Relaxed structures from a DFT study of an N vacancy near the interface of Al2O3 on Al0.25Ga0.75N(0001)

They can include metastable forms and reference structures, such as a clean host or a free molecule. Learned potentials proposed many of the starting structures, and made any amorphous part.

A periodic cell (Al71Ga56H4N74O79, charge +1), relaxed in r2SCAN:
284
Lattice="11.4785 0 0 -0.4415 11.47 0 -0.3357 -0.4538 23.5157" pbc="T T T"
N 3.498 0.891 0.023
N 5.584 3.182 0.047
N 2.536 4.005 0.128
N 10.954 4.799 0.121
N 7.848 5.5 0.071
N 0.808 10.095 0.069
N 0.362 1.687 0.205
N 8.728 2.403 0.155
N 4.717 6.295 0.211
N 6.926 8.598 0.192
N 6.542 0.168 0.324
N 1.74 7.086 0.286
N 10.046 7.848 0.334
N 3.953 9.333 0.262
N 9.121 10.927 0.338
Al 5.181 1.463 0.73
Ga 2.187 2.184 0.725
Ga 7.355 3.724 0.688
Ga 10.48 3.01 0.751
Ga 4.329 4.468 0.77
Ga 1.225 5.259 0.807
Ga 9.575 6.004 0.813
Ga 6.546 6.768 0.783
Al 3.491 7.578 0.85
Ga 2.571 10.628 0.763
Ga 10.963 11.343 0.811
Al 8.289 0.724 0.884
Ga 0.36 8.357 0.856
Ga 8.672 9.097 0.903
Al 5.67 9.84 0.864
N 5.175 1.397 2.681
N 2.156 2.173 2.708
N 10.519 2.973 2.71
N 7.403 3.73 2.693
N 4.319 4.495 2.734
N 6.527 6.803 2.742
N 3.401 7.564 2.741
N 2.555 10.673 2.731
N 8.244 0.687 2.766
N 1.242 5.308 2.764
N 9.616 6.017 2.77
N 0.397 8.311 2.802
N 8.728 9.095 2.823
N 5.663 9.896 2.755
N 10.953 11.375 2.759
Al 6.508 0.187 3.339
Al 3.447 0.936 3.334
Ga 5.645 3.2 3.315
Ga 2.551 3.981 3.339
Ga 3.872 9.368 3.349
Ga 0.368 1.702 3.352
Ga 8.739 2.479 3.354
Ga 10.953 4.75 3.38
Ga 7.836 5.506 3.357
Ga 4.757 6.289 3.351
Al 1.685 7.048 3.376
Ga 10.072 7.81 3.382
Ga 6.956 8.582 3.405
Ga 0.812 10.119 3.399
Ga 9.167 10.895 3.392
N 6.528 0.181 5.247
N 3.412 0.901 5.264
N 0.319 1.724 5.321
N 8.791 2.477 5.321
N 5.654 3.221 5.282
N 2.549 3.981 5.302
N 10.933 4.706 5.347
N 7.817 5.547 5.317
N 4.802 6.32 5.314
N 1.67 7.038 5.279
N 10.04 7.841 5.339
N 3.842 9.392 5.311
N 6.995 8.566 5.362
N 0.833 10.13 5.356
N 9.178 10.842 5.351
Ga 8.293 0.683 5.925
Ga 5.189 1.438 5.88
Ga 2.102 2.199 5.925
Al 10.51 2.96 5.95
Ga 7.427 3.737 5.914
Ga 4.327 4.513 5.882
Ga 1.225 5.258 5.946
Ga 9.612 6.028 5.918
Al 6.538 6.81 5.908
Ga 3.434 7.582 5.912
Ga 0.35 8.327 5.933
Al 8.74 9.089 5.93
Ga 5.64 9.868 5.911
Al 2.557 10.637 5.92
Ga -0.087 -0.08 5.959
N 4.28 4.502 7.828
N 6.545 6.811 7.8
N 8.761 9.102 7.832
N -0.052 -0.05 7.927
N 8.289 0.706 7.892
N 5.178 1.459 7.85
N 2.072 2.233 7.937
N 10.512 2.9 7.869
N 7.454 3.701 7.875
N 1.259 5.225 7.93
N 9.627 6.012 7.866
N 3.438 7.627 7.873
N 0.355 8.318 7.89
N 5.589 9.877 7.866
N 2.576 10.625 7.856
Ga 3.421 0.95 8.438
Ga 5.645 3.256 8.43
Ga 4.771 6.304 8.405
Ga 6.971 8.621 8.441
Ga 6.509 0.19 8.496
Al 0.34 1.685 8.545
Al 8.76 2.446 8.467
Al 2.587 3.985 8.474
Ga 10.914 4.72 8.506
Ga 7.851 5.526 8.468
Ga 1.684 7.052 8.501
Ga 10.06 7.792 8.503
Al 3.869 9.374 8.465
Ga 0.801 10.094 8.529
Ga 9.197 10.886 8.506
N 4.786 6.276 10.328
N 8.792 2.453 10.357
N 5.604 3.271 10.367
N 2.673 3.985 10.388
N 7.814 5.529 10.42
N 6.939 8.708 10.378
N 3.86 9.399 10.369
N 6.409 0.215 10.456
N 0.349 1.669 10.5
N 10.883 4.69 10.481
N 1.698 7.024 10.48
N 10.054 7.753 10.453
N 0.838 10.033 10.501
N 9.212 10.892 10.458
Ga 7.415 3.705 10.919
Ga 1.235 5.195 10.893
Ga 5.052 1.53 10.989
Al 4.402 4.568 10.99
Ga 6.518 6.869 10.965
Ga 3.506 7.554 10.974
Ga 8.749 9.11 11.011
Al 5.6 9.913 11.003
Ga 8.26 0.687 11.077
Ga 2.127 2.242 11.069
Al 10.476 2.925 11.055
Ga -0.065 -0.183 11.207
Ga 9.539 5.999 11.182
Ga 0.317 8.218 11.152
Al 2.513 10.378 11.184
H 8.243 0.644 12.608
O 7.34 3.348 12.745
O 4.757 4.762 12.749
O 1.19 4.99 12.719
O 6.607 7.354 12.727
O 5.333 9.921 12.736
O 4.717 2.006 12.825
O 3.883 7.487 12.775
O 9.084 8.955 12.827
O 10.416 2.97 12.873
O 2.608 10.794 12.881
O 1.88 2.42 12.981
O 9.012 6.104 13.011
O 0.253 7.868 13.048
O -0.225 10.721 12.995
Al 5.699 3.373 13.626
Al 8.167 7.644 13.566
Al 0.51 3.583 13.683
Al 5.335 8.307 13.708
Al 8.766 2.853 13.758
Al 4.012 6.039 13.802
Al 0.859 6.369 13.794
Al 4.18 10.766 13.853
Al 3.316 2.165 13.995
Al 10.581 9.177 13.97
Al 1.134 11.16 14.211
O 8.706 1.277 14.615
O -0.346 5.324 14.58
O 2.431 6.168 14.65
O 5.568 0.426 14.825
O 4.164 3.522 14.836
Al 9.352 5.702 14.804
O 6.98 8.572 14.757
O 5.118 6.788 14.917
O 4.25 9.324 14.869
O 3.123 0.655 14.964
O 9.633 7.602 14.982
O 0.45 0.806 15.073
O 6.708 2.916 15.082
O 9.04 3.952 15.056
O 0.762 9.642 15.121
O 9.488 10.196 15.123
Al 10.176 0.45 15.273
O 0.894 3.35 15.405
Al 7.072 1.096 15.452
O 7.539 5.859 15.516
Al 8.015 9.553 15.856
Al 6.528 7.24 16.018
Al 7.51 4.146 16.184
Al -0.093 4.748 16.336
Al 4.544 0.762 16.373
Al 2.379 6.363 16.421
O 7.286 11.024 16.423
Al 0.564 1.938 16.569
Al 4.36 3.866 16.584
Al 4.047 9.042 16.565
O 2.537 8.11 16.731
O 10.317 1.296 16.787
O 9.766 5.694 16.807
O 0.749 6.176 16.838
Al 1.005 9.111 16.78
Al 9.671 7.477 16.914
O 8.006 8.167 16.976
O 6.173 1.356 17.051
O 3.821 2.267 17.122
O 5.94 4.429 17.221
O 5.328 7.956 17.224
O 3.274 5.115 17.284
O 10.818 8.792 17.301
O 3.972 10.672 17.304
O -0.186 3.422 17.553
O 8.5 3.714 17.668
Al 7.177 0.302 17.953
O 1.528 1.326 17.994
Al 9.619 2.397 17.964
O 1.58 9.81 18.364
Al 9.087 5.257 18.561
O 8.499 1.122 18.668
Al 3.272 2.237 18.809
O 9.735 7.118 18.857
Al 5.078 7.588 18.948
Al 5.896 4.551 19.049
Al 10.287 9.222 18.977
Al 1.534 -0.08 19.106
O 5.912 10.715 19.101
O 2.113 3.597 19.209
Al 2.933 5.226 19.249
O 8.688 10.028 19.207
Al 4.096 10.576 19.23
O -0.622 10.933 19.184
Al 0.288 3.376 19.344
O 4.654 5.923 19.298
O 1.69 6.566 19.348
O 3.752 8.737 19.265
O 3.409 0.532 19.475
O 10.573 2.071 19.486
O 4.794 3.194 19.521
O 10.651 4.851 19.495
Al 1.954 8.37 19.53
Al 9.86 0.402 19.574
O 7.533 5.131 19.573
Al -0.177 6.581 19.701
Al 7.118 9.609 19.731
O 6.505 8.015 19.81
O 0.125 8.435 19.955
O 1.59 -0.342 21.025
O 6.714 1.993 21.221
O 0.552 3.536 21.224
O 3.045 5.045 21.177
O 3.989 10.533 21.2
O 9.302 0.531 21.299
O 3.409 2.21 21.433
Al 5.228 2.854 21.413
O 5.794 4.679 21.422
O 2.053 8.586 21.351
O 8.935 3.77 21.474
Al 7.591 5.05 21.512
O 10.821 6.292 21.463
O 7.24 9.679 21.503
Al 3.188 0.382 21.556
O 8.022 6.845 21.609
O 4.826 7.56 21.601
O 10.026 9.2 21.626
Al 0.478 9.52 21.633
Al 10.593 4.468 21.72
Al 8.334 2.04 21.772
Al 2.243 3.561 21.76
Al 6.628 7.995 21.759
Al 4.471 5.814 21.858
Al 3.674 8.923 21.91
Al 9.631 7.463 22.022
Al 8.752 10.399 22.034
H 0.02 1.209 22.698
H 6.234 -0.304 22.813
H 1.369 6.654 22.78

A periodic cell (Al71Ga56H4N74O79, charge +2, net moment 1 μB), relaxed in r2SCAN:
284
Lattice="11.4785 0 0 -0.4415 11.47 0 -0.3357 -0.4538 23.5157" pbc="T T T"
N 3.488 0.884 0.022
N 5.575 3.175 0.044
N 2.526 3.997 0.127
N 10.943 4.793 0.117
N 7.837 5.493 0.067
N 0.799 10.088 0.066
N 0.352 1.681 0.201
N 8.718 2.397 0.15
N 4.708 6.287 0.205
N 6.916 8.591 0.187
N 6.532 0.161 0.321
N 1.73 7.078 0.279
N 10.035 7.842 0.332
N 3.942 9.325 0.258
N 9.111 10.919 0.334
Al 5.171 1.456 0.723
Ga 2.178 2.177 0.718
Ga 10.469 3.004 0.742
Ga 7.346 3.717 0.679
Ga 4.32 4.462 0.761
Ga 1.214 5.252 0.799
Ga 9.564 5.998 0.805
Ga 6.535 6.761 0.775
Al 3.481 7.569 0.841
Ga 0.35 8.348 0.847
Ga 2.561 10.62 0.756
Ga 10.952 11.336 0.8
Al 8.28 0.718 0.876
Ga 8.661 9.09 0.897
Al 5.661 9.833 0.855
N 5.167 1.389 2.681
N 2.148 2.165 2.708
N 10.509 2.966 2.704
N 7.396 3.723 2.688
N 4.311 4.488 2.728
N 6.518 6.794 2.738
N 3.392 7.554 2.734
N 5.656 9.887 2.748
N 2.547 10.664 2.73
N 8.237 0.68 2.76
N 1.232 5.3 2.758
N 9.607 6.009 2.766
N 0.388 8.301 2.795
N 8.719 9.087 2.819
N 10.943 11.367 2.751
Al 6.503 0.176 3.325
Al 3.438 0.927 3.323
Ga 0.354 1.694 3.335
Ga 8.73 2.472 3.343
Ga 5.638 3.195 3.3
Ga 2.543 3.977 3.323
Ga 7.828 5.498 3.347
Ga 4.749 6.281 3.34
Ga 3.867 9.356 3.33
Ga 10.944 4.742 3.368
Al 1.676 7.04 3.365
Ga 10.062 7.801 3.37
Ga 6.948 8.573 3.395
Ga 0.799 10.108 3.381
Ga 9.158 10.887 3.38
N 6.526 0.167 5.238
N 3.405 0.89 5.273
N 0.305 1.714 5.311
N 8.782 2.469 5.316
N 5.649 3.217 5.275
N 2.542 3.978 5.293
N 10.926 4.697 5.341
N 7.81 5.539 5.311
N 4.795 6.309 5.31
N 1.662 7.029 5.274
N 10.03 7.832 5.331
N 3.84 9.375 5.298
N 0.819 10.118 5.342
N 9.171 10.833 5.346
N 6.987 8.557 5.356
Ga 5.201 1.433 5.843
Ga 11.384 -0.09 5.945
Ga 8.291 0.674 5.911
Ga 2.079 2.203 5.882
Al 10.5 2.953 5.939
Ga 7.423 3.732 5.902
Ga 4.321 4.505 5.87
Ga 1.215 5.252 5.935
Ga 9.604 6.019 5.904
Al 6.532 6.801 5.896
Ga 3.428 7.568 5.898
Ga 0.339 8.315 5.918
Al 8.733 9.079 5.917
Ga 5.634 9.856 5.897
Al 2.545 10.604 5.879
N 5.185 1.452 7.838
N 4.273 4.488 7.826
N 6.537 6.804 7.793
N 8.754 9.093 7.824
N 2.564 10.593 7.828
N -0.054 -0.058 7.921
N 8.285 0.697 7.887
N 2.058 2.227 7.925
N 10.505 2.891 7.864
N 7.447 3.694 7.87
N 1.253 5.214 7.928
N 9.621 6.003 7.856
N 3.433 7.615 7.865
N 0.347 8.307 7.88
N 5.581 9.87 7.861
Ga 3.409 0.932 8.216
Ga 5.642 3.251 8.415
Ga 4.767 6.293 8.393
Ga 6.966 8.612 8.43
Ga 6.51 0.175 8.476
Al 0.327 1.675 8.534
Al 8.753 2.439 8.455
Al 2.581 3.976 8.464
Ga 10.905 4.712 8.493
Ga 7.846 5.522 8.453
Ga 1.677 7.045 8.483
Ga 10.052 7.782 8.489
Al 3.865 9.358 8.452
Ga 0.788 10.079 8.516
Ga 9.194 10.873 8.49
N 4.785 6.259 10.32
N 8.779 2.447 10.35
N 5.614 3.28 10.361
N 2.665 3.981 10.389
N 7.813 5.537 10.41
N 10.043 7.744 10.441
N 6.933 8.705 10.369
N 3.856 9.383 10.36
N 9.22 10.878 10.447
N 6.427 0.195 10.451
N 0.323 1.664 10.503
N 10.872 4.686 10.474
N 1.693 7.026 10.467
N 0.828 10.018 10.492
Ga 7.433 3.729 10.916
Ga 1.213 5.217 10.888
Al 4.399 4.563 10.997
Ga 6.514 6.868 10.96
Ga 3.508 7.528 10.962
Ga 8.741 9.099 11.006
Al 5.594 9.894 11.006
Ga 8.301 0.67 11.074
Ga 5.291 1.573 11.095
Ga 1.986 2.361 11.145
Al 10.446 2.933 11.06
Ga 0.295 8.201 11.146
Ga -0.067 -0.201 11.213
Ga 9.533 6.001 11.184
Al 2.487 10.26 11.222
H 8.231 0.627 12.602
O 7.309 3.327 12.732
O 1.172 4.997 12.71
O 6.599 7.358 12.72
O 5.32 9.93 12.735
O 4.694 2.015 12.82
O 4.742 4.763 12.753
O 3.874 7.495 12.765
O 9.079 8.949 12.819
O 10.386 2.979 12.872
O 2.602 10.792 12.871
O 1.845 2.443 13.017
O 8.999 6.096 13.007
O 0.246 7.864 13.04
O -0.228 10.716 12.993
Al 8.16 7.641 13.566
Al 5.682 3.391 13.653
Al 0.451 3.629 13.717
Al 5.333 8.312 13.712
Al 8.732 2.848 13.769
Al 4.001 6.053 13.799
Al 0.851 6.373 13.799
Al 4.164 10.767 13.864
Al 3.29 2.167 14.017
Al 10.569 9.168 13.979
Al 1.113 11.155 14.226
O 8.69 1.266 14.606
O -0.355 5.303 14.566
O 2.425 6.166 14.644
O 5.553 0.44 14.819
O 4.162 3.512 14.842
Al 9.34 5.698 14.809
O 6.974 8.572 14.752
O 5.113 6.792 14.908
O 4.245 9.323 14.871
O 3.108 0.641 14.952
O 9.632 7.596 14.973
O 0.435 0.802 15.08
O 6.713 2.917 15.076
O 9.031 3.949 15.057
O 0.745 9.629 15.116
O 9.475 10.194 15.119
Al 10.16 0.448 15.279
O 0.882 3.352 15.417
Al 7.063 1.089 15.457
O 7.527 5.856 15.507
Al 8.004 9.552 15.859
Al 6.522 7.24 16.02
Al 7.501 4.148 16.193
Al -0.105 4.751 16.348
Al 4.539 0.761 16.384
Al 2.37 6.366 16.418
O 7.272 11.023 16.423
Al 0.547 1.938 16.579
Al 4.346 3.864 16.597
Al 4.04 9.041 16.571
O 2.529 8.111 16.722
O 10.297 1.306 16.784
O 9.756 5.69 16.795
O 0.729 6.199 16.8
Al 0.992 9.101 16.78
Al 9.664 7.472 16.919
O 6.166 1.358 17.05
O 7.997 8.159 16.967
O 3.805 2.261 17.117
O 5.928 4.428 17.22
O 5.319 7.951 17.221
O 3.254 5.111 17.278
O 10.801 8.795 17.298
O 3.964 10.672 17.302
O -0.197 3.424 17.56
O 8.49 3.717 17.67
Al 7.165 0.302 17.958
O 1.516 1.323 17.994
Al 9.604 2.398 17.972
O 1.568 9.805 18.359
Al 9.075 5.257 18.568
O 8.487 1.123 18.67
Al 3.257 2.232 18.811
O 9.724 7.108 18.848
Al 5.067 7.583 18.947
Al 10.277 9.227 18.976
Al 1.524 -0.085 19.105
Al 5.884 4.549 19.055
O 5.9 10.711 19.1
O 2.101 3.594 19.208
O 8.676 10.026 19.199
Al 4.086 10.572 19.235
O -0.633 10.934 19.181
Al 2.918 5.222 19.252
O 4.639 5.919 19.293
O 1.673 6.562 19.334
O 3.74 8.733 19.256
Al 0.277 3.373 19.351
O 3.397 0.526 19.471
O 10.561 2.069 19.487
O 4.78 3.188 19.513
O 10.639 4.848 19.497
Al 1.942 8.366 19.525
Al 9.848 0.4 19.575
O 7.52 5.13 19.572
Al -0.19 6.58 19.704
Al 7.107 9.605 19.73
O 6.496 8.011 19.805
O 0.112 8.431 19.949
O 1.58 -0.349 21.022
O 6.702 1.985 21.215
O 0.54 3.532 21.225
O 3.031 5.043 21.174
O 3.977 10.526 21.197
O 9.29 0.526 21.297
O 2.042 8.578 21.345
O 3.398 2.204 21.429
Al 5.216 2.846 21.407
O 5.781 4.671 21.412
O 8.923 3.765 21.469
Al 7.58 5.044 21.51
O 10.81 6.29 21.463
O 7.229 9.674 21.5
Al 3.176 0.376 21.553
O 8.012 6.839 21.606
O 4.816 7.554 21.594
O 10.015 9.195 21.622
Al 0.467 9.514 21.629
Al 10.581 4.465 21.716
Al 8.322 2.034 21.766
Al 2.232 3.556 21.758
Al 6.618 7.989 21.753
Al 4.46 5.809 21.852
Al 3.662 8.916 21.906
Al 9.619 7.459 22.02
Al 8.741 10.393 22.03
H 0.012 1.204 22.694
H 6.224 -0.309 22.809
H 1.36 6.646 22.773

A periodic cell (Al71Ga56H4N74O79, charge +3), relaxed in r2SCAN:
284
Lattice="11.4785 0 0 -0.4415 11.47 0 -0.3357 -0.4538 23.5157" pbc="T T T"
N 3.487 0.883 0.029
N 5.574 3.172 0.05
N 2.526 3.995 0.133
N 10.941 4.793 0.121
N 7.835 5.492 0.07
N 0.799 10.086 0.072
N 0.354 1.68 0.207
N 8.717 2.397 0.153
N 4.708 6.286 0.209
N 6.915 8.588 0.19
N 6.531 0.161 0.326
N 1.73 7.076 0.281
N 10.033 7.841 0.337
N 3.94 9.324 0.263
N 9.11 10.918 0.339
Al 5.171 1.454 0.727
Ga 2.178 2.175 0.722
Ga 10.468 3.004 0.741
Ga 7.346 3.716 0.678
Ga 4.321 4.461 0.761
Ga 1.212 5.252 0.798
Ga 9.562 5.997 0.806
Ga 6.535 6.76 0.776
Al 3.48 7.566 0.842
Ga 0.349 8.345 0.846
Ga 2.561 10.619 0.76
Ga 10.952 11.334 0.799
Al 8.281 0.718 0.877
Ga 8.659 9.089 0.899
Al 5.662 9.831 0.854
N 5.169 1.387 2.693
N 2.151 2.162 2.72
N 10.51 2.965 2.706
N 7.399 3.722 2.69
N 4.314 4.487 2.731
N 6.52 6.793 2.741
N 3.394 7.55 2.737
N 5.66 9.884 2.748
N 2.551 10.663 2.742
N 8.241 0.679 2.763
N 1.234 5.299 2.76
N 9.609 6.006 2.769
N 0.39 8.297 2.796
N 8.721 9.086 2.823
N 10.945 11.365 2.751
Al 6.509 0.171 3.319
Al 3.442 0.924 3.328
Ga 0.352 1.691 3.327
Ga 8.733 2.471 3.341
Ga 5.642 3.197 3.294
Ga 2.546 3.981 3.317
Ga 7.83 5.497 3.345
Ga 4.753 6.278 3.338
Ga 3.874 9.349 3.323
Ga 10.946 4.74 3.365
Al 1.679 7.038 3.364
Ga 10.065 7.799 3.365
Ga 6.951 8.571 3.393
Ga 0.797 10.104 3.373
Ga 9.161 10.885 3.377
N 6.539 0.159 5.235
N 3.412 0.886 5.31
N 0.303 1.711 5.309
N 8.785 2.467 5.32
N 5.657 3.221 5.273
N 2.549 3.984 5.294
N 10.932 4.695 5.343
N 7.816 5.539 5.313
N 4.801 6.303 5.314
N 1.668 7.028 5.277
N 10.034 7.828 5.331
N 3.853 9.364 5.294
N 0.818 10.111 5.337
N 9.18 10.831 5.348
N 6.992 8.555 5.359
Ga 5.236 1.438 5.82
Ga 11.391 -0.095 5.939
Ga 8.302 0.67 5.907
Ga 2.066 2.219 5.854
Al 10.502 2.953 5.935
Ga 7.431 3.735 5.898
Ga 4.327 4.503 5.869
Ga 1.218 5.253 5.931
Ga 9.61 6.018 5.896
Al 6.538 6.8 5.892
Ga 3.436 7.56 5.894
Ga 0.34 8.311 5.911
Al 8.738 9.076 5.912
Ga 5.642 9.852 5.895
Al 2.546 10.573 5.855
N 5.206 1.448 7.832
N 4.281 4.479 7.834
N 6.545 6.804 7.793
N 8.761 9.09 7.822
N 2.57 10.572 7.813
N -0.04 -0.059 7.924
N 8.295 0.692 7.89
N 2.065 2.225 7.928
N 10.515 2.889 7.866
N 7.453 3.694 7.873
N 1.262 5.21 7.935
N 9.63 6.001 7.852
N 3.445 7.608 7.867
N 0.353 8.305 7.878
N 5.589 9.873 7.867
Ga 3.417 0.922 8.001
Al 8.76 2.437 8.444
Ga 5.65 3.244 8.413
Ga 7.855 5.526 8.442
Ga 4.778 6.286 8.386
Ga 6.975 8.612 8.426
Al 3.876 9.352 8.448
Ga 6.522 0.174 8.474
Al 0.337 1.674 8.528
Al 2.589 3.971 8.461
Ga 10.91 4.711 8.485
Ga 1.685 7.045 8.469
Ga 10.058 7.779 8.48
Ga 0.797 10.074 8.511
Ga 9.208 10.868 8.479
N 8.777 2.447 10.342
N 4.804 6.24 10.319
N 5.633 3.283 10.363
N 2.672 3.983 10.402
N 7.828 5.553 10.405
N 10.045 7.741 10.436
N 6.942 8.709 10.369
N 3.872 9.371 10.361
N 9.253 10.867 10.439
N 6.46 0.189 10.465
N 0.323 1.669 10.516
N 10.875 4.687 10.473
N 1.704 7.043 10.462
N 0.841 10.011 10.494
Ga 7.458 3.762 10.899
Ga 1.2 5.26 10.885
Ga 3.533 7.502 10.949
Al 4.415 4.554 11.011
Ga 6.525 6.876 10.961
Ga 8.749 9.096 11.007
Al 5.605 9.889 11.018
Ga 8.362 0.653 11.069
Al 10.418 2.945 11.063
Ga 0.282 8.193 11.146
Ga -0.047 -0.214 11.227
Ga 5.579 1.637 11.238
Ga 1.815 2.546 11.238
Ga 9.539 6.01 11.192
Al 2.476 10.104 11.285
H 8.27 0.618 12.598
O 7.261 3.247 12.698
O 1.154 4.989 12.705
O 6.598 7.367 12.719
O 5.321 9.944 12.742
O 4.657 2.024 12.797
O 4.739 4.768 12.768
O 3.869 7.513 12.758
O 9.085 8.947 12.818
O 2.617 10.815 12.847
O 10.357 2.985 12.873
O 8.989 6.092 13.007
O 0.251 7.861 13.036
O -0.217 10.713 13
O 1.81 2.449 13.064
Al 8.159 7.646 13.572
Al 5.654 3.4 13.682
Al 5.34 8.327 13.723
Al 8.695 2.837 13.779
Al 0.39 3.662 13.758
Al 4 6.075 13.799
Al 0.849 6.373 13.807
Al 4.158 10.776 13.874
Al 3.27 2.158 14.04
Al 10.565 9.162 13.996
Al 1.094 11.158 14.253
O 8.674 1.256 14.606
O -0.364 5.295 14.561
O 2.425 6.163 14.637
O 5.538 0.468 14.815
Al 9.33 5.699 14.818
O 6.975 8.579 14.754
O 3.093 0.624 14.947
O 4.155 3.493 14.852
O 5.112 6.806 14.905
O 4.244 9.334 14.876
O 9.016 3.951 15.046
O 9.633 7.597 14.969
O 0.419 0.805 15.095
O 6.719 2.924 15.067
O 0.734 9.62 15.119
O 9.467 10.197 15.123
Al 10.145 0.45 15.295
O 0.866 3.358 15.436
Al 7.057 1.086 15.469
O 7.519 5.859 15.505
Al 8 9.556 15.871
Al 6.521 7.245 16.028
Al 7.493 4.155 16.202
Al 4.538 0.764 16.403
Al -0.111 4.76 16.369
Al 2.37 6.373 16.416
O 7.261 11.025 16.43
Al 0.532 1.944 16.6
Al 4.333 3.862 16.613
Al 4.038 9.045 16.579
O 2.53 8.115 16.716
O 10.277 1.321 16.79
O 9.752 5.688 16.788
O 0.719 6.228 16.766
Al 0.985 9.092 16.787
Al 9.663 7.471 16.93
O 7.994 8.155 16.966
O 6.164 1.366 17.054
O 3.792 2.257 17.123
O 5.919 4.427 17.22
O 5.317 7.952 17.224
O 3.238 5.111 17.275
O 10.79 8.8 17.301
O 3.964 10.676 17.307
O -0.203 3.433 17.575
O 8.483 3.725 17.672
Al 7.158 0.307 17.971
O 1.505 1.323 18.001
Al 9.592 2.406 17.989
O 1.56 9.803 18.36
Al 9.067 5.261 18.582
O 8.478 1.128 18.681
Al 3.253 2.233 18.825
O 9.718 7.099 18.845
Al 5.062 7.583 18.953
Al 10.275 9.237 18.981
Al 1.521 -0.086 19.11
Al 5.877 4.55 19.063
O 5.894 10.713 19.107
O 2.097 3.595 19.214
O 8.67 10.029 19.197
Al 4.083 10.571 19.247
O -0.638 10.939 19.186
Al 2.909 5.225 19.261
O 4.63 5.918 19.29
O 1.662 6.561 19.326
O 3.734 8.733 19.255
Al 0.273 3.373 19.365
O 3.391 0.524 19.474
O 10.554 2.072 19.496
O 4.775 3.186 19.512
O 10.632 4.849 19.508
Al 1.935 8.365 19.529
Al 9.843 0.402 19.584
O 7.512 5.131 19.576
Al -0.197 6.581 19.714
Al 7.103 9.606 19.735
O 6.493 8.011 19.806
O 0.104 8.431 19.95
O 1.577 -0.351 21.027
O 6.699 1.983 21.218
O 0.537 3.533 21.233
O 3.025 5.046 21.179
O 3.972 10.524 21.202
O 9.287 0.525 21.303
O 2.036 8.573 21.348
O 3.395 2.204 21.431
Al 5.214 2.843 21.411
O 5.775 4.669 21.412
O 8.918 3.765 21.473
Al 7.575 5.043 21.515
O 10.807 6.292 21.47
O 7.227 9.672 21.504
Al 3.171 0.374 21.56
O 8.009 6.838 21.608
O 4.812 7.553 21.596
O 10.013 9.196 21.626
Al 0.464 9.513 21.635
Al 10.576 4.466 21.72
Al 8.319 2.034 21.768
Al 2.229 3.556 21.764
Al 6.615 7.987 21.755
Al 4.456 5.809 21.857
Al 3.657 8.913 21.91
Al 9.614 7.46 22.025
Al 8.738 10.392 22.035
H 0.016 1.205 22.7
H 6.223 -0.307 22.815
H 1.36 6.645 22.775
